Relaxed structures from a DFT study of an ordered monolayer of the silanetriol C2H8O3Si (O-H* + R-Si(OH)3 → O-Si(OH)2R* + H2O, R = ethyl) on β-Si3N4(0001) with 6.0 OH and 6.0 NH per nm²

They can include metastable forms, forms that only their symmetry keeps from distorting, and reference structures, such as a clean host or a free molecule. Many lattices were held, and may come from another functional. Learned potentials proposed many of the starting structures, and made any amorphous part.

A slab (4 C, 24 H, 20 N, 7 O and 17 Si atoms), relaxed in rev-vdW-DF2 with the first 20 atoms held:
72
Lattice="6.5791 3.7984 0 -6.5791 3.7984 0 0 0 30" pbc="T T F"
H 1.971 1.461 1
H 4.328 4.775 1
H 0.28 5.159 1
H -0.657 2.727 1.36
H -3.89 3.005 1.359
H -2.033 5.664 1.36
Si 1.52 2.207 2.197
N -0.203 2.392 2.197
N -4.406 2.779 2.197
N 2.193 3.798 2.197
Si 3.908 4.011 2.197
Si 1.152 5.177 2.197
N -1.97 6.225 2.197
N 1.97 1.372 3.649
Si -1.152 2.42 3.649
Si -3.908 3.586 3.649
N -2.193 3.798 3.649
N 4.406 4.818 3.649
N 0.203 5.205 3.649
Si -1.52 5.389 3.649
Si 1.512 2.203 5.106
N -0.219 2.386 5.112
N -4.394 2.784 5.104
N 2.193 3.794 5.128
Si 3.912 4.011 5.115
Si 1.153 5.179 5.114
N -1.954 6.22 5.115
N 1.979 1.368 6.555
Si -1.154 2.414 6.589
Si -3.9 3.581 6.575
N 4.368 4.838 6.577
N 0.219 5.182 6.578
Si -1.499 5.411 6.597
N -2.182 3.812 6.7
Si 1.55 2.179 8.011
N -0.149 2.353 7.984
N -4.421 2.711 7.956
N -1.944 6.327 7.982
Si 3.88 4.055 8.052
Si 1.142 5.145 8.052
N 2.18 3.764 8.17
H -3.818 2.871 8.765
H -0.549 2.855 8.787
H -1.976 5.782 8.852
O 2.007 1.283 9.351
O 4.163 4.901 9.457
O 0.304 5.123 9.477
H 0.531 0.427 9.816
H -0.031 5.99 9.823
O -0.158 0.104 10.452
H 1.945 3.73 10.66
O -2.312 5.479 10.729
Si -1.405 1.148 10.751
O -0.92 2.748 10.829
H -1.8 4.637 10.791
Si 2.621 1.574 10.865
H -0.002 2.933 11.143
O 1.933 3.014 11.336
H -3.997 3.094 11.688
C -4.292 4.061 12.139
H -5.366 3.97 12.336
C 4.426 4.52 12.404
H 4.281 3.433 12.46
H 3.417 4.963 12.468
H -2.427 4.368 13.271
C -3.513 4.307 13.443
H -1.073 2.274 13.538
H -0.335 0.661 13.637
C -1.296 1.198 13.591
H -3.826 5.249 13.921
H -3.689 3.494 14.165
H 4.765 4.811 14.546

A slab (4 C, 24 H, 20 N, 7 O and 17 Si atoms), relaxed in rev-vdW-DF2 with the first 20 atoms held:
72
Lattice="6.5791 3.7984 0 -6.5791 3.7984 0 0 0 30" pbc="T T F"
H 1.971 1.461 1
H 4.328 4.775 1
H 0.28 5.159 1
H -0.657 2.727 1.36
H -3.89 3.005 1.359
H -2.033 5.664 1.36
Si 1.52 2.207 2.197
N -0.203 2.392 2.197
N -4.406 2.779 2.197
N 2.193 3.798 2.197
Si 3.908 4.011 2.197
Si 1.152 5.177 2.197
N -1.97 6.225 2.197
N 1.97 1.372 3.649
Si -1.152 2.42 3.649
Si -3.908 3.586 3.649
N -2.193 3.798 3.649
N 4.406 4.818 3.649
N 0.203 5.205 3.649
Si -1.52 5.389 3.649
Si 1.516 2.201 5.123
N -0.214 2.394 5.109
N -4.404 2.793 5.111
N 2.197 3.794 5.121
Si 3.915 4.01 5.105
Si 1.156 5.177 5.107
N -1.968 6.209 5.114
N 1.962 1.378 6.603
Si -1.16 2.416 6.576
Si -3.923 3.587 6.592
N 4.388 4.831 6.55
N 0.219 5.169 6.569
Si -1.5 5.398 6.585
N -2.197 3.805 6.699
N -0.174 2.409 8.002
N -4.447 2.729 7.982
Si 3.913 4.031 8.027
Si 1.171 5.127 8.017
N -1.93 6.285 7.993
Si 1.535 2.189 8.088
N 2.222 3.772 8.133
H -0.485 3.122 8.672
H -3.849 2.915 8.795
H -1.313 6.098 8.792
H -2.223 4.273 9.171
H -1.322 1.477 9.29
O 4.349 4.899 9.361
O 0.2 5.034 9.361
O 1.83 1.44 9.519
O -2.525 3.968 10.055
H 2.884 5.364 10.572
Si -3.624 5.031 10.712
O 3.765 2.643 11.018
Si 0.568 4.979 10.997
H 3.238 3.471 11.158
O 2.221 4.983 11.193
H 0.412 2.541 11.298
H -1.064 6.462 11.493
O -0.098 6.316 11.665
H -1.081 3.338 11.752
C 0.012 3.416 11.839
H -4.284 3.229 12.221
C -4.245 4.323 12.312
H 1.289 0.828 12.475
C 0.439 3.391 13.318
H 1.532 3.455 13.431
H -2.339 4.334 13.411
C -3.369 4.706 13.521
H 3.274 1.996 13.659
H 0.105 2.466 13.815
H 0.005 4.241 13.867
H -3.779 4.27 14.446

A slab (4 C, 24 H, 20 N, 7 O and 17 Si atoms), relaxed in rev-vdW-DF2 with the first 20 atoms held:
72
Lattice="6.5791 3.7984 0 -6.5791 3.7984 0 0 0 30" pbc="T T F"
H 1.971 1.461 1
H 4.328 4.775 1
H 0.28 5.159 1
H -0.657 2.727 1.36
H -3.89 3.005 1.359
H -2.033 5.664 1.36
Si 1.52 2.207 2.197
N -0.203 2.392 2.197
N -4.406 2.779 2.197
N 2.193 3.798 2.197
Si 3.908 4.011 2.197
Si 1.152 5.177 2.197
N -1.97 6.225 2.197
N 1.97 1.372 3.649
Si -1.152 2.42 3.649
Si -3.908 3.586 3.649
N -2.193 3.798 3.649
N 4.406 4.818 3.649
N 0.203 5.205 3.649
Si -1.52 5.389 3.649
Si 1.51 2.202 5.125
N -0.221 2.377 5.115
N -4.399 2.79 5.106
N 2.195 3.798 5.132
Si 3.917 4.006 5.12
Si 1.156 5.183 5.098
N -1.963 6.214 5.107
N 0.213 5.195 6.55
N 1.958 1.393 6.609
Si -1.163 2.404 6.592
Si -3.912 3.606 6.569
N -2.195 3.797 6.627
N 4.414 4.78 6.607
Si -1.505 5.374 6.564
N -4.393 2.728 7.945
N -0.19 2.439 7.993
Si 1.167 5.162 7.993
N -1.994 6.202 8.01
Si 1.486 2.212 8.081
Si 3.903 3.991 8.074
N 2.189 3.792 8.178
H -2.429 5.535 8.661
H -0.66 2.866 8.806
H -4.228 3.235 8.817
H -0.489 5.905 9.243
O 0.272 5.285 9.392
O 1.921 1.416 9.468
O 4.419 4.607 9.513
O -1.862 3.28 10.248
H 1.634 5.611 10.358
Si -2.525 1.852 10.724
H -2.078 4.127 10.724
O 2.424 5.849 10.919
Si 2.076 1.683 11.113
H 4.198 2.593 11.094
O -2.825 5.556 11.333
H 0.177 3.161 11.521
H 1.674 4.068 11.515
H -4.745 3.306 11.69
C 1.224 3.138 11.866
O -5.058 4.212 11.96
H -0.815 1.033 12.296
C -1.895 1.251 12.363
H 4.194 4.09 12.608
H -1.73 3.243 13.287
C 1.304 3.1 13.406
C -2.187 2.261 13.491
H -3.269 2.423 13.617
H 0.819 2.204 13.819
H 2.35 3.093 13.755
H 0.818 3.988 13.84
H -1.788 1.905 14.453

A slab (2 C, 18 H, 20 N, 5 O and 16 Si atoms), relaxed in rev-vdW-DF2 with the first 20 atoms held:
61
Lattice="6.5791 3.7984 0 -6.5791 3.7984 0 0 0 30" pbc="T T F"
H 1.971 1.461 1
H 4.328 4.775 1
H 0.28 5.159 1
H -0.657 2.727 1.36
H -3.89 3.005 1.359
H -2.033 5.664 1.36
Si 1.52 2.207 2.197
N -0.203 2.392 2.197
N -4.406 2.779 2.197
N 2.193 3.798 2.197
Si 3.908 4.011 2.197
Si 1.152 5.177 2.197
N -1.97 6.225 2.197
N 1.97 1.372 3.649
Si -1.152 2.42 3.649
Si -3.908 3.586 3.649
N -2.193 3.798 3.649
N 4.406 4.818 3.649
N 0.203 5.205 3.649
Si -1.52 5.389 3.649
Si 1.514 2.205 5.118
N -0.218 2.388 5.114
N -4.399 2.794 5.111
N 2.191 3.802 5.13
Si 3.912 4.004 5.112
Si 1.152 5.189 5.11
N -1.971 6.208 5.107
N 1.969 1.392 6.59
Si -1.156 2.398 6.589
Si -3.922 3.597 6.587
N 4.419 4.783 6.584
N 0.211 5.222 6.569
Si -1.513 5.374 6.569
N -2.197 3.788 6.669
N -0.165 2.4 7.985
N -4.409 2.723 7.976
Si 1.15 5.152 8.04
N -2.027 6.203 8.014
Si 1.519 2.208 8.07
Si 3.898 4.019 8.051
N 2.195 3.794 8.167
H -2.559 5.564 8.621
H -0.631 2.772 8.816
H -3.839 2.918 8.803
H -0.708 5.644 9.075
O 4.399 4.809 9.404
O 0.148 5.208 9.362
O 2.028 1.456 9.461
H 1.339 0.898 9.922
H 0.194 6.706 10.427
O 0.006 0.036 10.725
H -1.744 3.478 10.729
H 3.334 2.548 10.811
Si 4.964 4.21 10.849
O 4.199 2.793 11.201
H -0.157 3.042 11.399
C -1.231 3.113 11.634
C -1.811 1.766 12.1
H -2.889 1.871 12.32
H -1.35 3.898 12.396
H -1.336 1.442 13.042

A slab (2 C, 18 H, 20 N, 5 O and 16 Si atoms), relaxed in rev-vdW-DF2 with the first 20 atoms held:
61
Lattice="6.5791 3.7984 0 -6.5791 3.7984 0 0 0 30" pbc="T T F"
H 1.971 1.461 1
H 4.328 4.775 1
H 0.28 5.159 1
H -0.657 2.727 1.36
H -3.89 3.005 1.359
H -2.033 5.664 1.36
Si 1.52 2.207 2.197
N -0.203 2.392 2.197
N -4.406 2.779 2.197
N 2.193 3.798 2.197
Si 3.908 4.011 2.197
Si 1.152 5.177 2.197
N -1.97 6.225 2.197
N 1.97 1.372 3.649
Si -1.152 2.42 3.649
Si -3.908 3.586 3.649
N -2.193 3.798 3.649
N 4.406 4.818 3.649
N 0.203 5.205 3.649
Si -1.52 5.389 3.649
Si 1.514 2.205 5.11
N -0.218 2.392 5.114
N -4.398 2.792 5.11
N 2.19 3.8 5.131
Si 3.912 4.003 5.112
Si 1.152 5.188 5.111
N -1.964 6.209 5.114
N 1.982 1.388 6.569
Si -1.154 2.401 6.589
Si -3.915 3.594 6.582
N 4.398 4.801 6.576
N 0.213 5.218 6.575
Si -1.511 5.386 6.59
N -2.194 3.792 6.687
Si 1.534 2.206 8.042
N -0.152 2.365 7.974
N -4.421 2.74 7.997
Si 3.906 4.031 8.049
Si 1.137 5.147 8.046
N -1.989 6.245 8.022
N 2.195 3.791 8.181
H -3.668 2.692 8.696
H -2.452 5.614 8.69
H -0.651 2.536 8.85
O 2.066 1.433 9.417
O 4.353 4.912 9.365
O 0.209 5.145 9.423
H -0.547 5.774 9.363
H -4.728 4.274 9.459
H 2.931 2.555 10.775
H 1.591 5.34 10.776
Si 3.817 4.703 10.95
O 2.46 5.618 11.142
O 3.619 3.093 11.224
H -1.219 2.602 11.748
H -0.509 0.989 11.854
C -1.433 1.562 12.059
C -1.779 1.511 13.556
H -2.68 2.104 13.774
H 4.608 4.277 13.883
H -0.957 1.91 14.168

A slab (2 C, 18 H, 20 N, 5 O and 16 Si atoms), relaxed in rev-vdW-DF2 with the first 20 atoms held:
61
Lattice="6.5791 3.7984 0 -6.5791 3.7984 0 0 0 30" pbc="T T F"
H 1.971 1.461 1
H 4.328 4.775 1
H 0.28 5.159 1
H -0.657 2.727 1.36
H -3.89 3.005 1.359
H -2.033 5.664 1.36
Si 1.52 2.207 2.197
N -0.203 2.392 2.197
N -4.406 2.779 2.197
N 2.193 3.798 2.197
Si 3.908 4.011 2.197
Si 1.152 5.177 2.197
N -1.97 6.225 2.197
N 1.97 1.372 3.649
Si -1.152 2.42 3.649
Si -3.908 3.586 3.649
N -2.193 3.798 3.649
N 4.406 4.818 3.649
N 0.203 5.205 3.649
Si -1.52 5.389 3.649
Si 1.508 2.201 5.111
N -0.22 2.393 5.109
N -4.393 2.789 5.113
N 2.189 3.794 5.128
Si 3.908 4.006 5.107
Si 1.154 5.186 5.118
N -1.962 6.214 5.112
N 1.944 1.369 6.577
Si -1.158 2.413 6.58
Si -3.907 3.597 6.584
N 4.378 4.825 6.567
N 0.229 5.233 6.59
Si -1.496 5.399 6.587
N -2.19 3.805 6.672
Si 1.527 2.225 8.037
N -0.163 2.423 7.97
N -4.382 2.757 8.044
Si 3.89 4.024 8.024
N -1.996 6.272 7.972
Si 1.131 5.171 8.085
N 2.186 3.804 8.16
H -3.56 2.592 8.645
H -0.608 2.852 8.785
H -2.001 5.711 8.827
H -4.566 4.189 9.139
O 1.961 1.358 9.4
O 4.328 4.878 9.374
O 0.2 5.131 9.435
H 0.031 5.981 9.92
H 0.458 0.641 10.447
H 3.203 2.498 10.689
O 6.38 3.772 10.755
Si 4.78 4.225 10.835
O 4.046 2.777 11.098
H -1.595 2.635 11.853
C -2.12 1.704 12.141
H -3.198 1.948 12.108
H -0.63 1.058 13.611
C -1.709 1.268 13.556
H 4.34 4.15 13.859
H -1.936 2.049 14.298

A slab (12 H, 20 N, 3 O and 15 Si atoms), relaxed in rev-vdW-DF2 with the first 20 atoms held:
50
Lattice="6.5791 3.7984 0 -6.5791 3.7984 0 0 0 30" pbc="T T F"
H 1.971 1.461 1
H 4.328 4.775 1
H 0.28 5.159 1
H -0.657 2.727 1.36
H -3.89 3.005 1.359
H -2.033 5.664 1.36
Si 1.52 2.207 2.197
N -0.203 2.392 2.197
N -4.406 2.779 2.197
N 2.193 3.798 2.197
Si 3.908 4.011 2.197
Si 1.152 5.177 2.197
N -1.97 6.225 2.197
N 1.97 1.372 3.649
Si -1.152 2.42 3.649
Si -3.908 3.586 3.649
N -2.193 3.798 3.649
N 4.406 4.818 3.649
N 0.203 5.205 3.649
Si -1.52 5.389 3.649
Si 1.508 2.204 5.112
N -0.221 2.399 5.112
N -4.391 2.79 5.112
N 2.193 3.798 5.139
Si 3.916 4.003 5.112
Si 1.154 5.189 5.112
N -1.968 6.206 5.112
N 1.934 1.371 6.578
Si -1.157 2.406 6.587
Si -3.916 3.597 6.588
N 4.425 4.787 6.577
N 0.22 5.236 6.578
Si -1.507 5.391 6.587
N -2.193 3.798 6.682
N -0.175 2.428 8.018
N -4.386 2.733 8.015
N -2.021 6.23 8.016
Si 1.535 2.21 8.059
Si 3.895 4.023 8.058
Si 1.146 5.162 8.058
N 2.192 3.798 8.188
H -3.592 2.616 8.664
H -0.468 3.178 8.663
H -2.521 5.601 8.663
H -1.297 1.451 9.262
H -4.684 4.204 9.291
H -0.61 5.75 9.264
O 2.073 1.372 9.37
O 4.36 4.911 9.364
O 0.146 5.123 9.366
